Relaxed crystal structures

Co3Bi (P4/nmm), relaxed in r2SCAN+rVV10:
{"group": "P4/nmm", "origin": 2, "cell": {"a": 3.468, "c": 10.784}, "sites": [["Co", "2c", 0.25, 0.25, 0.0025], ["Co", "4f", 0.75, 0.25, 0.1601], ["Bi", "2c", 0.25, 0.25, 0.641]]}

Co3Bi (Cmcm), relaxed in r2SCAN+rVV10:
{"group": "Cmcm", "cell": {"a": 5.145, "b": 12.05, "c": 4.054}, "sites": [["Co", "4c", 0, 0.0962, 0.25], ["Co", "8g", 0.2416, 0.4347, 0.25], ["Bi", "4c", 0, 0.6906, 0.25]]}

Co3Bi (P-3), relaxed in r2SCAN+rVV10:
{"group": "P-3", "cell": {"a": 4.298, "c": 50.603}, "sites": [["Co", "6g", 0.3333, 0, 0.0199], ["Co", "2c", 0, 0, 0.0598], ["Co", "2d", "1/3", "2/3", 0.0598], ["Co", "2d", "2/3", "1/3", 0.0598], ["Co", "6g", 0.6668, -0.0003, 0.0997], ["Co", "6g", 0.3344, 0.001, 0.1396], ["Co", "2c", 0, 0, 0.1792], ["Co", "2d", "1/3", "2/3", 0.1791], ["Co", "2d", "2/3", "1/3", 0.1802], ["Co", "6g", 0.6668, -0.0085, 0.2189], ["Bi", "2d", "2/3", "1/3", 0.2622], ["Bi", "2c", 0, 0, 0.311], ["Bi", "2d", "1/3", "2/3", 0.3457], ["Bi", "2d", "2/3", "1/3", 0.3968], ["Bi", "2c", 0, 0, 0.4309], ["Bi", "2d", "1/3", "2/3", 0.483]]}

Co3Bi (P21/c), relaxed in r2SCAN+rVV10:
{"group": "P2_1/c", "cell": {"a": 49.685, "b": 4.94, "c": 4.324, "beta": 91.98}, "sites": [["Co", "4e", 0.0203, 0.1249, 0.4231], ["Co", "4e", 0.0203, 0.6251, 0.4233], ["Co", "4e", 0.0609, 0.1249, 0.7695], ["Co", "4e", 0.061, 0.6251, 0.7695], ["Co", "4e", 0.1016, 0.125, 0.1161], ["Co", "4e", 0.1016, 0.6249, 0.1156], ["Co", "4e", 0.1423, 0.1256, 0.4625], ["Co", "4e", 0.1421, 0.6254, 0.4615], ["Co", "4e", 0.1832, 0.1217, 0.809], ["Co", "4e", 0.1829, 0.6226, 0.8067], ["Co", "4e", 0.223, 0.1312, 0.1565], ["Co", "4e", 0.2227, 0.634, 0.1506], ["Bi", "4e", 0.2704, 1.0098, 0.9049], ["Bi", "4e", 0.3386, -0.0381, 0.4356], ["Bi", "4e", 0.4009, 1.0352, 0.4597], ["Bi", "4e", 0.468, -0.0383, 0.4871]]}

Co3Bi (Pmna), relaxed in r2SCAN+rVV10:
{"group": "Pmna", "cell": {"a": 4.872, "b": 34.261, "c": 4.903}, "sites": [["Co", "4g", 0.25, 0, 0.25], ["Co", "4h", 0, 0.0517, 0], ["Co", "4h", 0, 0.0518, 0.5], ["Co", "4g", 0.25, 0.1039, 0.25], ["Co", "4g", 0.25, 0.8962, 0.25], ["Co", "4h", 0, 0.1557, -0.0003], ["Co", "4h", 0, 0.1551, 0.5002], ["Co", "4g", 0.25, 0.2062, 0.25], ["Co", "4g", 0.25, 0.7936, 0.25], ["Bi", "4h", 0, 0.2691, 0.4952], ["Bi", "4h", 0, 0.3617, 0.95], ["Bi", "4h", 0, 0.45, 0.0505]]}

Co3Bi (P-1), relaxed in r2SCAN+rVV10:
{"group": "P-1", "cell": {"a": 49.668, "b": 4.945, "c": 4.324, "alpha": 90.01, "beta": 91.74, "gamma": 91.39}, "sites": [["Co", "2i", 0.0203, 0.1298, 0.4225], ["Co", "2i", 0.0203, 0.6299, 0.4227], ["Co", "2i", 0.0203, 0.3798, 0.9226], ["Co", "2i", 0.0204, 0.8799, 0.9226], ["Co", "2i", 0.061, 0.1396, 0.7676], ["Co", "2i", 0.061, 0.6396, 0.7678], ["Co", "2i", 0.0609, 0.3896, 0.2679], ["Co", "2i", 0.061, 0.8895, 0.2677], ["Co", "2i", 0.1016, 0.1494, 0.1129], ["Co", "2i", 0.1016, 0.6492, 0.1129], ["Co", "2i", 0.1017, 0.3994, 0.6133], ["Co", "2i", 0.1016, 0.8992, 0.6127], ["Co", "2i", 0.1422, 0.1592, 0.458], ["Co", "2i", 0.1423, 0.6588, 0.4578], ["Co", "2i", 0.1423, 0.409, 0.9586], ["Co", "2i", 0.1421, 0.9091, 0.9576], ["Co", "2i", 0.1831, 0.1681, 0.8031], ["Co", "2i", 0.183, 0.6695, 0.8029], ["Co", "2i", 0.1834, 0.4187, 0.3037], ["Co", "2i", 0.183, 0.9188, 0.3017], ["Co", "2i", 0.2232, 0.1769, 0.1471], ["Co", "2i", 0.2231, 0.6795, 0.1472], ["Co", "2i", 0.2227, 0.4285, 0.6511], ["Co", "2i", 0.2224, 0.9282, 0.6459], ["Bi", "2i", 0.2702, -0.0632, 0.9369], ["Bi", "2i", 0.2704, 0.4399, 0.3855], ["Bi", "2i", 0.3386, 0.9976, 0.4434], ["Bi", "2i", 0.3385, 0.421, 0.9426], ["Bi", "2i", 0.4009, 0.9395, 0.4642], ["Bi", "2i", 0.4009, 0.5103, 0.9648], ["Bi", "2i", 0.468, 0.0301, 0.4891], ["Bi", "2i", 0.468, 0.4532, 0.9882]]}
